Relaxed crystal structures

BiCuSe2 (R-3m), relaxed in r2SCAN+rVV10:
{"group": "R-3m", "cell": {"a": 4.011, "c": 18.998}, "sites": [["Cu", "3a", 0, 0, 0], ["Bi", "3b", 0, 0, 0.5], ["Se", "6c", 0, 0, 0.2626]]}

BiCuSe2 (P3m1), relaxed in r2SCAN+rVV10:
{"group": "P3m1", "cell": {"a": 4.105, "c": 6.613}, "sites": [["Bi", "1a", 0, 0, 0], ["Se", "1b", "1/3", "2/3", 0.298], ["Cu", "1c", "2/3", "1/3", 0.3945], ["Se", "1c", "2/3", "1/3", 0.7592]]}

AgBiSe2 (P3m1), relaxed in r2SCAN+rVV10:
{"group": "P3m1", "cell": {"a": 4.213, "c": 7.086}, "sites": [["Bi", "1a", 0, 0, 0], ["Se", "1b", "1/3", "2/3", 0.2559], ["Ag", "1c", "2/3", "1/3", 0.4188], ["Se", "1c", "2/3", "1/3", 0.784]]}

AgBiSe2 (P63mc), relaxed in r2SCAN+rVV10:
{"group": "P6_3mc", "cell": {"a": 4.211, "c": 14.18}, "sites": [["Bi", "2b", "1/3", "2/3", 0], ["Se", "2b", "1/3", "2/3", 0.628], ["Ag", "2a", 0, 0, 0.2096], ["Se", "2a", 0, 0, 0.392]]}

AgBiSe2 (P63mc), relaxed in r2SCAN+rVV10:
{"group": "P6_3mc", "cell": {"a": 4.13, "c": 13.308}, "sites": [["Ag", "2b", "1/3", "2/3", 0], ["Bi", "2b", "1/3", "2/3", 0.2553], ["Se", "2a", 0, 0, 0.3869], ["Se", "2b", "1/3", "2/3", 0.6239]]}

AgBiSe2 (P-3m1), relaxed in r2SCAN+rVV10:
{"group": "P-3m1", "cell": {"a": 4.106, "c": 6.782}, "sites": [["Bi", "1a", 0, 0, 0], ["Ag", "1b", 0, 0, 0.5], ["Se", "2d", "1/3", "2/3", 0.2625]]}

AgBiSe2 (R-3m), relaxed in r2SCAN+rVV10:
{"group": "R-3m", "cell": {"a": 4.128, "c": 39.945}, "sites": [["Bi", "3a", 0, 0, 0], ["Bi", "3b", 0, 0, 0.5], ["Ag", "6c", 0, 0, 0.0847], ["Se", "6c", 0, 0, 0.3777], ["Se", "6c", 0, 0, 0.2101]]}

AgBiTe2 (P63mc), relaxed in r2SCAN+rVV10:
{"group": "P6_3mc", "cell": {"a": 4.375, "c": 14.107}, "sites": [["Ag", "2b", "1/3", "2/3", 0], ["Bi", "2b", "1/3", "2/3", 0.254], ["Te", "2a", 0, 0, 0.3878], ["Te", "2b", "1/3", "2/3", 0.62]]}
